Relaxed structures from a DFT study of an O vacancy holding one H in amorphous In-Ga oxide (In:Ga = 1:5)

They can include metastable forms and reference structures, such as a clean host or a free molecule. Learned potentials proposed many of the starting structures, and made any amorphous part.

A periodic cell (Ga60HIn12O107, charge -1), relaxed in HSE06:
180
Lattice="13.0567 0 0 0 13.0567 0 0 0 13.0567" pbc="T T T"
O 5.192 10.62 0.039
Ga 11.421 1.037 0.051
O 12.56 10.243 0.067
O 12.617 2.421 0.299
Ga 9.595 5.256 0.416
In 1.079 11.58 0.393
O 1.874 0.509 0.586
O 6.082 5.56 0.583
In 7.147 10.347 0.587
Ga 6.331 1.323 0.789
O 4.633 0.424 0.93
Ga 12.172 4.089 0.897
O 12.772 7.411 0.922
O 9.856 8.656 0.939
Ga 2.341 4.035 1.194
O 3.411 5.477 1.238
O 10.718 0.357 1.593
O 0.642 4.773 1.593
Ga 2.907 8.85 1.575
Ga 9.535 11.928 1.558
In 11.68 9.3 1.731
Ga 3.098 1.037 1.824
O 8.66 6.169 1.819
O 10.674 4.417 1.896
O 4.482 7.93 1.889
O 2.332 10.519 1.912
Ga 6.862 5.486 2.235
O 7.325 8.999 2.201
O 7.801 11.951 2.164
O 3.027 2.777 2.333
Ga 0.463 6.526 2.333
Ga 8.859 7.939 2.346
O 0.235 11.995 2.366
O 6.7 1.523 2.55
O 2.001 7.499 2.454
O 10.701 11.002 2.575
O 7.75 3.988 2.901
Ga 3.391 6.374 2.865
Ga 5.834 8.311 3.074
Ga 11.727 12.62 3.076
O 5.261 4.542 3.328
O 13.03 9.248 3.252
Ga 1.179 10.726 3.39
Ga 7.066 12.966 3.462
O 2.744 0.38 3.563
In 9.619 4.445 3.624
O 6.678 6.738 3.603
O 10.105 7.987 3.643
O 12.693 1.296 3.727
Ga 6.368 3.022 3.722
O 2.357 4.99 3.691
O 5.407 12.19 3.766
O 0.054 6.398 4.135
Ga 3.496 3.565 4.176
O 4.791 2.168 4.431
O 4.155 6.922 4.444
O 5.07 9.33 4.373
Ga 1.312 1.207 4.482
Ga 4.317 0.435 4.568
O 9.824 2.582 4.633
O 10.815 12.907 4.695
Ga 0.23 8.166 4.779
Ga 0.889 4.644 4.869
Ga 5.472 5.704 4.884
O 1.944 8.855 4.908
O 7.683 0.633 5.039
Ga 11.47 1.853 4.994
O 1.866 2.881 4.999
O 12.205 3.9 5.077
Ga 5.242 10.96 5.248
Ga 10.12 8.61 5.329
Ga 3.644 8.475 5.394
O 6.971 3.341 5.516
O 9.561 5.272 5.523
O 11.899 9.045 5.743
O 9.319 10.242 5.665
Ga 8.422 2.207 5.757
O 4.378 4.421 5.755
In 1.804 11.073 5.859
O 1.215 0.166 6.008
O 6.885 10.995 6.019
Ga 10.071 11.894 6.021
O 4.713 12.791 6.178
O 3.772 10.253 6.293
Ga 11.268 4.908 6.378
O 6.444 6.308 6.361
O 8.789 7.897 6.534
O 1.667 5.033 6.594
H 0.889 7.719 6.573
Ga 5.314 3.159 6.743
Ga 8.294 6.075 6.656
O 11.619 1.393 6.792
O 11.795 6.563 6.807
Ga 7.839 9.606 6.872
In 6.876 12.897 6.892
O 3.644 7.449 7.071
O 3.669 2.369 7.294
Ga 1.879 6.759 7.258
O 8.924 12.713 7.288
Ga 0.232 0.791 7.393
Ga 12.09 9.926 7.386
Ga 2.298 3.546 7.509
O 6.088 9.025 7.501
O 0.807 10.298 7.507
O 11.11 11.455 7.534
O 6.305 1.73 7.628
O 8.944 2.386 7.552
Ga 5.465 7.317 7.585
O 0.87 2.472 7.922
O 11.354 4.066 7.966
Ga 10.734 2.412 8.146
O 8.311 5.026 8.174
In 4.463 10.354 8.305
In 4.242 0.702 8.401
O 5.829 4.072 8.36
O 3.089 12.083 8.431
Ga 7.489 3.147 8.529
Ga 12.082 6.946 8.542
O 8.751 10.126 8.494
O 5.745 12.123 8.523
O 11.375 8.706 8.597
Ga 9.487 11.824 8.804
O 0.89 6.631 8.862
O 0.374 12.919 8.929
O 2.544 4.245 9.329
O 5.599 6.899 9.339
In 1.537 11.096 9.333
Ga 9.691 8.842 9.415
O 11.676 1.719 9.629
Ga 0.25 2.602 9.636
O 3.006 9.618 9.646
Ga 5.487 5.127 9.802
O 10.922 6.323 9.82
O 8.208 7.78 9.78
In 8.793 5.782 10.056
O 8.012 12.256 10.142
O 4.485 1.981 10.173
Ga 1.434 5.487 10.186
O 5.712 9.933 10.205
Ga 6.338 11.647 10.197
O 7.553 2.304 10.261
O 10.418 12.291 10.321
Ga 12.175 12.798 10.275
O 9.846 3.856 10.382
O 0.016 4.27 10.423
O 12.885 10.989 10.466
O 1.605 1.906 10.669
Ga 6.534 8.264 10.654
Ga 11.376 4.817 10.756
O 7.003 4.988 10.842
Ga 3.2 3.159 10.853
Ga 6.04 1.525 11.146
O 13.025 8.083 11.115
O 10.328 9.241 11.119
O 4.365 4.684 11.199
O 5.284 12.786 11.204
Ga 12.15 9.619 11.403
Ga 8.948 2.719 11.483
In 3.818 9.531 11.55
O 5.035 7.841 11.723
Ga 8.93 12.737 11.656
O 1.942 6.104 11.813
O 12.735 0.221 12.061
O 9.918 1.264 12.067
O 9.186 6.46 12.098
O 7.571 8.957 12.132
O 2.76 11.394 12.104
Ga 9.263 8.271 12.296
Ga 1.114 1.694 12.442
O 7.363 0.688 12.465
Ga 6.692 4.305 12.509
Ga 0.912 7.52 12.509
O 2.377 3.146 12.645
O 11.295 4.916 12.585
In 4.122 6.285 12.595
O 5.787 2.687 12.682
Ga 4.322 12.185 12.691
O 8.465 3.793 12.93
O 2.503 8.48 12.873
O 8.972 11.409 12.944

A periodic cell (Ga60HIn12O107, charge +1), relaxed in r2SCAN:
180
Lattice="13.0567 0 0 0 13.0567 0 0 0 13.0567" pbc="T T T"
Ga 11.453 1.082 0.064
O 5.183 10.66 0.077
O 12.535 10.285 0.24
O 12.665 2.448 0.304
Ga 9.629 5.268 0.397
O 6.095 5.57 0.548
In 1.12 11.56 0.517
O 1.789 0.499 0.62
In 7.17 10.444 0.617
Ga 6.338 1.356 0.786
Ga 12.202 4.14 0.804
O 12.821 7.435 0.839
O 4.625 0.467 0.895
O 9.843 8.695 0.957
Ga 2.339 4.021 1.135
O 3.365 5.499 1.169
O 0.678 4.83 1.475
Ga 2.989 8.739 1.496
O 10.871 0.272 1.587
Ga 9.636 11.899 1.567
Ga 3.082 1.073 1.76
O 10.711 4.479 1.833
O 8.679 6.188 1.842
O 4.554 7.842 1.793
In 11.625 9.211 1.886
O 2.333 10.368 1.869
O 7.89 12.001 2.148
Ga 6.868 5.526 2.209
O 7.324 9.062 2.221
O 3.064 2.798 2.295
Ga 0.499 6.574 2.291
Ga 8.822 7.965 2.346
O 6.718 1.56 2.547
O 2.057 7.528 2.552
O 10.743 10.971 2.666
O 0.357 11.767 2.713
Ga 3.421 6.301 2.844
O 7.733 4.039 2.912
Ga 5.815 8.356 3.03
Ga 11.809 12.568 3.147
O 5.209 4.582 3.325
Ga 1.19 10.241 3.342
O 2.71 0.334 3.449
O 13.001 8.86 3.385
Ga 7.168 13.014 3.461
In 9.65 4.493 3.583
O 6.647 6.78 3.581
O 10.127 8.108 3.603
O 12.688 1.271 3.659
Ga 6.356 3.053 3.709
O 2.357 4.952 3.659
O 5.524 12.244 3.753
O 12.976 6.169 3.972
Ga 3.491 3.55 4.169
O 4.954 9.418 4.233
Ga 4.301 0.416 4.405
Ga 1.298 1.125 4.411
O 4.088 6.985 4.429
O 4.784 2.159 4.452
O 9.776 2.611 4.572
Ga 0.826 4.539 4.734
O 10.792 12.966 4.667
O 2.139 9.873 4.84
Ga 11.446 1.89 4.925
O 1.853 2.804 4.949
Ga 5.468 5.752 4.868
O 12.15 3.788 5.037
Ga 12.961 7.797 5.035
O 7.733 0.634 5.073
Ga 5.19 10.961 5.21
Ga 3.538 8.581 5.309
Ga 10.065 8.804 5.271
O 6.934 3.359 5.512
O 9.649 5.345 5.503
O 9.253 10.409 5.649
Ga 8.406 2.258 5.736
O 4.358 4.479 5.782
O 11.815 9.168 5.768
O 4.122 12.469 5.896
O 1.048 13.041 5.887
O 6.8 11.03 6.049
Ga 10.114 12.007 6.044
Ga 11.346 4.939 6.343
O 6.551 6.302 6.296
In 2.283 11.372 6.417
O 1.48 4.971 6.506
O 12.124 6.575 6.51
O 8.838 7.998 6.496
O 3.975 9.983 6.51
Ga 8.397 6.163 6.606
H 3.655 6.438 6.644
O 11.543 1.391 6.749
Ga 5.306 3.129 6.719
Ga 0.949 6.735 6.946
O 3.871 7.34 6.947
Ga 7.874 9.689 6.877
In 6.974 12.88 6.941
O 3.62 2.362 7.23
Ga 0.125 0.695 7.321
O 9 12.833 7.335
Ga 2.229 3.513 7.374
Ga 12.167 10.013 7.387
O 6.063 1.549 7.491
O 8.898 2.482 7.545
O 11.178 11.547 7.536
Ga 5.674 7.317 7.564
O 0.885 10.29 7.625
O 6.3 9.002 7.653
O 0.844 2.368 7.81
O 11.347 4.13 7.949
Ga 10.729 2.457 8.101
O 8.391 5.207 8.197
O 5.929 4.028 8.325
In 4.245 0.744 8.427
In 4.615 10.228 8.435
O 3.045 12.089 8.356
O 8.779 10.249 8.492
O 5.724 12.087 8.501
Ga 7.681 3.428 8.625
O 11.397 8.836 8.663
O 0.81 6.716 8.843
Ga 9.546 11.922 8.835
O 0.374 12.91 8.91
O 2.564 4.189 9.208
O 5.659 6.897 9.326
Ga 9.68 8.979 9.43
Ga 0.31 2.509 9.549
Ga 12.331 7.495 9.511
In 1.578 11.111 9.489
O 11.663 1.734 9.592
O 3.059 9.649 9.732
Ga 5.499 5.118 9.752
O 8.251 7.874 9.813
O 10.99 6.346 9.915
Ga 1.477 5.43 10.011
O 4.524 2.022 10.142
In 8.852 5.894 10.122
O 8.039 12.367 10.132
O 7.588 2.329 10.236
Ga 6.383 11.711 10.191
O 9.797 3.853 10.253
O 0.069 4.195 10.312
O 5.781 9.98 10.276
Ga 12.181 12.859 10.273
O 10.455 12.266 10.385
O 1.662 1.848 10.61
Ga 11.41 4.689 10.594
O 12.914 11.06 10.593
Ga 6.577 8.288 10.674
Ga 3.202 3.152 10.805
O 7.04 4.977 10.785
Ga 6.071 1.556 11.121
O 4.351 4.696 11.132
O 12.985 8.247 11.101
O 10.347 9.27 11.161
O 5.259 12.816 11.156
Ga 8.982 2.742 11.461
In 3.892 9.559 11.622
Ga 12.072 9.817 11.579
O 1.89 6.09 11.654
O 5.086 7.849 11.714
Ga 8.945 12.771 11.693
O 12.742 0.289 12.027
O 9.932 1.299 12.096
O 9.154 6.514 12.149
O 2.745 11.415 12.116
O 7.567 9.025 12.164
Ga 9.24 8.327 12.33
Ga 1.11 1.676 12.39
O 11.271 4.836 12.449
Ga 0.931 7.46 12.438
O 7.346 0.66 12.464
Ga 6.73 4.319 12.477
O 2.409 3.097 12.602
In 4.164 6.279 12.554
O 5.809 2.712 12.657
Ga 4.327 12.225 12.664
O 2.527 8.387 12.808
O 8.495 3.815 12.906
O 9.051 11.41 12.942

A periodic cell (Ga60HIn12O107, charge +1), relaxed in HSE06:
180
Lattice="13.0567 0 0 0 13.0567 0 0 0 13.0567" pbc="T T T"
Ga 11.444 1.085 0.062
O 5.225 10.665 0.069
O 12.572 10.293 0.234
O 12.651 2.449 0.321
Ga 9.621 5.27 0.41
O 6.09 5.557 0.549
O 1.775 0.5 0.611
In 7.189 10.434 0.624
In 1.163 11.544 0.556
Ga 6.342 1.363 0.785
Ga 12.189 4.131 0.84
O 12.841 7.446 0.839
O 4.627 0.481 0.898
O 9.867 8.681 0.958
Ga 2.338 4.04 1.122
O 3.355 5.525 1.154
O 0.674 4.832 1.474
Ga 2.989 8.729 1.495
O 10.874 0.269 1.583
Ga 9.638 11.906 1.565
Ga 3.072 1.095 1.736
O 8.658 6.198 1.825
O 4.554 7.849 1.808
O 10.697 4.484 1.857
In 11.644 9.222 1.866
O 2.342 10.352 1.899
Ga 6.862 5.529 2.213
O 7.33 9.057 2.22
O 7.903 11.995 2.158
O 3.062 2.814 2.271
Ga 0.505 6.573 2.287
Ga 8.83 7.965 2.339
O 6.737 1.562 2.543
O 2.057 7.527 2.55
O 10.756 10.969 2.638
O 0.36 11.747 2.727
Ga 3.42 6.305 2.845
O 7.729 4.046 2.92
Ga 5.82 8.361 3.034
Ga 11.812 12.556 3.145
O 5.217 4.584 3.32
O 2.709 0.352 3.42
O 12.989 8.855 3.385
Ga 1.188 10.22 3.357
Ga 7.178 13.016 3.458
In 9.635 4.46 3.595
O 6.633 6.781 3.581
O 10.107 8.104 3.611
O 12.686 1.253 3.662
Ga 6.35 3.052 3.707
O 2.366 4.952 3.654
O 5.541 12.243 3.752
O 12.988 6.163 3.964
Ga 3.491 3.545 4.16
O 4.963 9.411 4.248
Ga 4.299 0.404 4.371
Ga 1.302 1.123 4.398
O 4.775 2.148 4.416
O 4.081 6.985 4.435
O 9.778 2.598 4.59
Ga 0.835 4.537 4.732
O 10.799 12.944 4.669
O 2.143 9.865 4.85
Ga 11.451 1.88 4.92
O 1.851 2.804 4.918
Ga 5.462 5.755 4.864
O 12.157 3.781 5.024
Ga 12.945 7.782 5.031
O 7.746 0.61 5.078
Ga 5.189 10.96 5.207
Ga 3.541 8.583 5.319
Ga 10.045 8.801 5.27
O 6.931 3.324 5.507
O 9.64 5.337 5.493
Ga 8.401 2.233 5.742
O 9.231 10.4 5.65
O 4.375 4.465 5.767
O 11.794 9.145 5.772
O 4.097 12.443 5.846
O 1.066 13.055 5.884
Ga 10.098 11.994 6.039
O 6.78 11.023 6.077
Ga 11.343 4.929 6.319
O 6.55 6.291 6.298
In 2.284 11.373 6.405
O 1.493 4.969 6.502
O 12.13 6.554 6.488
O 8.826 7.991 6.496
O 3.971 9.982 6.523
Ga 8.396 6.158 6.603
H 3.656 6.442 6.638
O 11.559 1.388 6.737
Ga 5.309 3.125 6.723
Ga 0.946 6.729 6.943
O 3.88 7.335 6.945
Ga 7.867 9.68 6.889
In 6.968 12.867 6.946
O 3.617 2.385 7.247
Ga 0.145 0.714 7.313
O 8.987 12.82 7.335
Ga 2.226 3.527 7.4
Ga 12.154 10.003 7.377
O 6.019 1.512 7.455
O 8.893 2.473 7.548
O 11.152 11.523 7.527
Ga 5.676 7.308 7.568
O 0.869 10.308 7.604
O 6.294 8.993 7.662
O 0.841 2.384 7.82
O 11.322 4.124 7.919
Ga 10.735 2.45 8.077
O 8.396 5.216 8.206
O 5.95 4.003 8.332
O 3.023 12.124 8.329
In 4.231 0.755 8.424
In 4.624 10.231 8.432
O 8.783 10.237 8.496
O 5.705 12.088 8.512
Ga 7.711 3.443 8.637
O 11.398 8.83 8.667
O 0.799 6.714 8.843
Ga 9.541 11.912 8.83
O 0.355 12.915 8.895
O 2.547 4.195 9.226
O 5.67 6.878 9.323
Ga 9.688 8.982 9.445
In 1.563 11.128 9.446
Ga 12.329 7.497 9.521
O 11.656 1.743 9.574
Ga 0.291 2.528 9.553
O 3.071 9.715 9.739
Ga 5.515 5.106 9.75
O 8.26 7.879 9.84
O 10.992 6.351 9.935
Ga 1.464 5.439 10.019
O 4.51 2.009 10.149
In 8.854 5.902 10.128
O 8.036 12.348 10.137
O 7.59 2.337 10.24
Ga 6.373 11.715 10.195
O 9.796 3.873 10.28
O 0.049 4.213 10.311
O 5.787 9.98 10.278
Ga 12.175 12.871 10.264
O 10.45 12.28 10.371
O 1.639 1.869 10.614
Ga 11.402 4.707 10.642
O 12.928 11.078 10.587
Ga 6.583 8.3 10.693
Ga 3.194 3.15 10.805
O 7.049 4.974 10.79
Ga 6.069 1.563 11.122
O 4.354 4.695 11.121
O 12.992 8.256 11.1
O 10.366 9.274 11.169
O 5.272 12.824 11.171
Ga 8.978 2.744 11.466
O 1.892 6.11 11.648
In 3.892 9.571 11.624
Ga 12.096 9.833 11.575
O 5.073 7.854 11.704
Ga 8.937 12.774 11.689
O 12.721 0.327 12.003
O 9.923 1.3 12.098
O 9.172 6.511 12.149
O 7.58 9.01 12.183
O 2.78 11.407 12.176
Ga 9.258 8.322 12.331
Ga 1.092 1.68 12.389
Ga 0.943 7.478 12.436
O 7.349 0.675 12.464
Ga 6.739 4.317 12.479
O 11.271 4.84 12.487
In 4.189 6.266 12.544
O 2.399 3.101 12.598
O 5.818 2.715 12.655
Ga 4.36 12.224 12.683
O 2.525 8.417 12.807
O 8.497 3.816 12.912
O 9.04 11.422 12.946

A periodic cell (Ga60HIn12O107, charge +1), relaxed in r2SCAN:
180
Lattice="13.0567 0 0 0 13.0567 0 0 0 13.0567" pbc="T T T"
Ga 11.388 1.099 0.006
O 12.54 2.519 0.134
O 12.509 10.245 0.059
In 0.967 11.682 0.222
Ga 9.622 5.246 0.419
O 1.816 0.556 0.53
O 6.065 5.532 0.6
In 7.127 10.383 0.553
Ga 6.316 1.269 0.787
O 4.592 0.403 0.852
Ga 12.236 4.18 0.95
O 9.803 8.628 0.895
O 12.893 7.385 0.984
Ga 2.291 4.069 1.273
O 3.271 5.602 1.265
Ga 3.044 8.912 1.549
Ga 9.515 11.994 1.502
O 10.709 0.405 1.558
Ga 3.074 1.081 1.726
In 11.522 9.385 1.695
O 10.635 4.322 1.844
O 0.645 4.601 1.835
O 8.68 6.144 1.846
O 4.56 7.914 1.839
O 2.351 10.574 1.759
O 7.774 11.999 2.088
Ga 6.874 5.453 2.239
O 7.345 9.035 2.189
O 3.165 2.797 2.311
Ga 8.841 7.925 2.332
O 0.189 11.975 2.34
O 6.665 1.504 2.551
O 10.633 11.07 2.592
Ga 0.403 7.291 2.706
O 2.161 7.84 2.825
O 7.752 3.965 2.931
Ga 3.348 6.425 2.907
Ga 5.886 8.296 3.037
Ga 1.044 10.53 3.047
Ga 11.698 12.684 3.048
O 12.936 9.092 3.142
O 5.265 4.502 3.348
O 2.658 0.338 3.432
Ga 7.104 12.966 3.459
In 9.645 4.451 3.597
O 6.695 6.723 3.601
O 10.143 8.082 3.579
O 12.653 1.317 3.656
Ga 6.375 2.982 3.735
O 2.434 5.021 3.739
O 5.45 12.19 3.725
Ga 3.531 3.548 4.16
O 0.008 6.367 4.25
O 5.098 9.343 4.329
Ga 4.252 0.4 4.383
Ga 1.275 1.206 4.388
O 4.802 2.109 4.519
O 4.197 6.915 4.49
O 9.807 2.594 4.637
O 10.812 12.954 4.682
Ga 0.903 4.589 4.755
O 1.543 10.492 4.808
O 1.869 2.852 4.909
Ga 5.503 5.63 4.894
Ga 11.467 1.879 4.981
O 7.678 0.6 5.066
O 12.213 3.85 5.065
H 0.841 9.968 5.226
Ga 5.192 10.976 5.203
Ga 10.15 8.717 5.263
O 6.954 3.302 5.547
O 9.662 5.32 5.505
Ga 3.992 8.391 5.546
O 9.302 10.312 5.623
Ga 0.025 7.525 5.734
Ga 8.423 2.195 5.755
O 4.374 4.387 5.784
O 11.946 9.051 5.807
O 1.071 0.189 5.946
O 4.172 12.509 5.926
O 6.809 10.999 6.048
Ga 10.107 11.941 6.011
O 6.529 6.237 6.327
Ga 11.312 4.855 6.37
O 3.789 10.033 6.371
O 8.861 7.922 6.485
In 2.267 11.608 6.497
O 1.635 5.004 6.55
Ga 8.381 6.091 6.624
Ga 5.274 3.056 6.723
O 11.552 1.412 6.796
Ga 7.864 9.597 6.832
O 11.921 6.535 6.869
In 6.954 12.859 6.957
Ga 1.916 6.803 7.077
O 3.762 7.345 7.126
O 3.613 2.299 7.31
O 8.979 12.743 7.296
Ga 0.155 0.83 7.41
O 6.154 8.889 7.422
Ga 12.191 10.016 7.444
Ga 2.3 3.557 7.5
O 11.15 11.497 7.525
O 6.161 1.586 7.629
O 8.889 2.379 7.572
Ga 5.597 7.153 7.63
O 0.915 10.325 7.585
O 0.836 2.5 7.901
O 11.313 4.087 7.977
Ga 10.691 2.427 8.172
O 8.341 5.053 8.162
O 5.833 4.02 8.34
In 4.578 10.143 8.339
O 5.681 12.027 8.446
O 3.053 12.101 8.42
O 8.773 10.123 8.452
In 4.266 0.739 8.571
Ga 7.524 3.237 8.554
O 11.442 8.749 8.608
Ga 12.186 7.023 8.675
O 0.989 6.734 8.774
Ga 9.525 11.812 8.793
O 0.388 12.896 8.914
O 2.606 4.275 9.304
O 5.651 6.833 9.389
Ga 9.715 8.835 9.38
In 1.592 11.068 9.514
O 11.68 1.724 9.627
Ga 0.231 2.673 9.619
O 3.056 9.57 9.659
Ga 5.473 5.047 9.823
O 10.937 6.368 9.82
O 8.227 7.778 9.751
Ga 1.507 5.556 10.104
In 8.81 5.782 10.062
Ga 6.341 11.63 10.142
O 8.001 12.276 10.069
O 4.495 2.05 10.234
O 7.584 2.285 10.239
O 5.772 9.889 10.167
O 0.041 4.373 10.339
O 10.426 12.272 10.319
Ga 12.177 12.812 10.262
O 9.914 3.887 10.396
O 12.879 10.982 10.516
O 1.589 1.968 10.657
Ga 6.566 8.218 10.664
O 7.029 4.901 10.813
Ga 11.422 4.893 10.819
Ga 3.178 3.21 10.905
O 13.045 8.033 11.133
O 10.328 9.225 11.094
O 5.205 12.78 11.052
Ga 6.066 1.523 11.153
O 4.389 4.672 11.254
Ga 12.143 9.569 11.407
Ga 8.97 2.751 11.457
In 3.846 9.486 11.573
Ga 8.916 12.721 11.612
O 5.081 7.819 11.735
O 1.988 6.096 11.764
O 2.684 11.418 11.941
O 9.866 1.254 12.038
O 12.712 0.2 12.065
O 9.136 6.442 12.098
O 7.564 8.978 12.11
Ga 9.24 8.258 12.252
O 7.278 0.556 12.435
Ga 1.076 1.803 12.431
Ga 6.705 4.292 12.517
Ga 0.941 7.443 12.546
O 11.372 5.074 12.631
In 4.129 6.288 12.634
Ga 4.259 12.204 12.576
O 5.826 2.663 12.697
O 2.386 3.184 12.689
O 8.485 3.789 12.927
O 2.556 8.407 12.907
O 8.993 11.392 12.901
O 5.132 10.635 13.037

A periodic cell (Ga60HIn12O107, charge +1), relaxed in HSE06:
180
Lattice="13.0567 0 0 0 13.0567 0 0 0 13.0567" pbc="T T T"
Ga 11.392 1.092 0.008
O 12.541 10.27 0.045
O 12.542 2.508 0.166
In 1.006 11.683 0.251
Ga 9.618 5.251 0.433
O 1.812 0.566 0.532
O 6.063 5.526 0.593
In 7.138 10.378 0.567
Ga 6.323 1.288 0.78
O 4.601 0.422 0.856
O 9.822 8.633 0.906
Ga 12.225 4.172 0.963
O 12.897 7.408 0.97
Ga 2.292 4.09 1.254
O 3.283 5.615 1.252
Ga 9.517 11.993 1.5
O 10.713 0.396 1.557
Ga 3.032 8.902 1.55
Ga 3.075 1.105 1.712
In 11.548 9.403 1.656
O 0.648 4.639 1.794
O 8.656 6.162 1.825
O 2.342 10.557 1.783
O 10.637 4.359 1.874
O 4.551 7.928 1.86
O 7.787 11.989 2.098
Ga 6.869 5.462 2.238
O 7.346 9.034 2.193
O 3.152 2.816 2.291
Ga 8.847 7.929 2.332
O 0.191 11.959 2.354
O 6.695 1.512 2.541
O 10.645 11.063 2.567
Ga 0.39 7.279 2.693
O 2.144 7.823 2.807
O 7.75 3.981 2.941
Ga 3.344 6.426 2.904
Ga 5.885 8.303 3.041
Ga 11.698 12.673 3.047
O 12.918 9.079 3.128
Ga 1.032 10.509 3.06
O 5.271 4.503 3.341
O 2.659 0.357 3.41
Ga 7.115 12.972 3.452
In 9.635 4.424 3.614
O 6.674 6.724 3.599
O 10.11 8.053 3.608
O 12.651 1.303 3.665
Ga 6.372 2.984 3.731
O 2.437 5.019 3.733
O 5.47 12.191 3.723
Ga 3.533 3.545 4.149
O 0.013 6.363 4.245
O 5.099 9.335 4.343
Ga 4.252 0.389 4.353
Ga 1.279 1.205 4.381
O 4.793 2.098 4.47
O 4.183 6.915 4.496
O 9.806 2.587 4.662
O 10.813 12.936 4.681
Ga 0.911 4.587 4.76
O 1.527 10.468 4.817
O 1.867 2.852 4.886
Ga 5.495 5.633 4.888
Ga 11.465 1.865 4.979
O 7.702 0.569 5.067
O 12.219 3.847 5.069
H 0.828 9.956 5.243
Ga 5.188 10.971 5.194
Ga 10.133 8.721 5.266
O 6.95 3.265 5.541
O 9.652 5.309 5.507
Ga 3.997 8.385 5.559
O 9.285 10.311 5.627
Ga 0.009 7.514 5.729
Ga 8.412 2.167 5.764
O 4.399 4.367 5.769
O 11.929 9.036 5.812
O 1.082 0.192 5.942
O 4.137 12.473 5.872
Ga 10.092 11.937 6.01
O 6.788 10.982 6.066
O 6.527 6.223 6.332
Ga 11.307 4.845 6.363
O 3.788 10.019 6.388
O 1.646 5.003 6.548
O 8.851 7.925 6.49
In 2.264 11.599 6.481
Ga 8.38 6.102 6.617
Ga 5.285 3.045 6.731
O 11.56 1.402 6.789
Ga 7.858 9.591 6.844
O 11.918 6.519 6.868
In 6.946 12.832 6.956
Ga 1.91 6.801 7.082
O 3.762 7.332 7.129
O 3.604 2.331 7.321
O 8.967 12.74 7.299
Ga 0.168 0.834 7.403
O 6.152 8.877 7.435
Ga 12.176 10.009 7.439
Ga 2.287 3.564 7.517
O 11.129 11.481 7.518
O 6.072 1.506 7.562
O 8.878 2.384 7.581
Ga 5.596 7.145 7.633
O 0.897 10.336 7.57
O 0.825 2.505 7.906
O 11.289 4.074 7.963
Ga 10.697 2.409 8.154
O 8.364 5.1 8.185
O 5.881 3.98 8.35
In 4.592 10.138 8.34
O 3.026 12.14 8.389
In 4.255 0.748 8.545
O 8.777 10.122 8.455
O 5.666 12.005 8.456
Ga 7.612 3.33 8.597
O 11.434 8.739 8.604
Ga 12.177 7.014 8.667
O 0.978 6.722 8.775
Ga 9.518 11.815 8.794
O 0.37 12.905 8.907
O 2.585 4.27 9.317
O 5.667 6.812 9.385
Ga 9.719 8.85 9.396
In 1.582 11.085 9.472
O 11.671 1.731 9.62
Ga 0.221 2.672 9.622
O 3.071 9.634 9.67
Ga 5.495 5.033 9.817
O 10.947 6.362 9.83
O 8.235 7.796 9.785
Ga 1.493 5.554 10.112
In 8.823 5.814 10.094
Ga 6.337 11.633 10.145
O 8 12.267 10.075
O 4.484 2.028 10.231
O 7.595 2.301 10.238
O 5.78 9.889 10.178
O 0.028 4.372 10.342
O 10.423 12.282 10.312
Ga 12.175 12.814 10.265
O 9.894 3.903 10.408
O 12.89 10.989 10.494
O 1.572 1.974 10.663
Ga 6.568 8.231 10.686
O 7.048 4.899 10.812
Ga 11.414 4.886 10.828
Ga 3.176 3.2 10.897
Ga 6.071 1.533 11.143
O 0.002 8.051 11.135
O 10.345 9.228 11.105
O 5.235 12.786 11.076
O 4.393 4.668 11.232
Ga 12.165 9.585 11.398
Ga 8.972 2.75 11.47
In 3.848 9.503 11.582
Ga 8.912 12.73 11.611
O 5.062 7.821 11.722
O 1.993 6.111 11.756
O 9.875 1.257 12.039
O 2.717 11.42 11.994
O 12.711 0.208 12.061
O 9.162 6.455 12.11
O 7.569 8.966 12.14
Ga 9.252 8.269 12.263
O 7.298 0.595 12.433
Ga 1.069 1.806 12.434
Ga 6.716 4.294 12.517
Ga 0.953 7.458 12.54
O 11.355 5.04 12.639
In 4.136 6.274 12.612
Ga 4.293 12.207 12.594
O 5.833 2.672 12.684
O 2.383 3.188 12.677
O 8.489 3.794 12.933
O 2.555 8.43 12.901
O 8.979 11.405 12.903
O 5.165 10.641 13.038
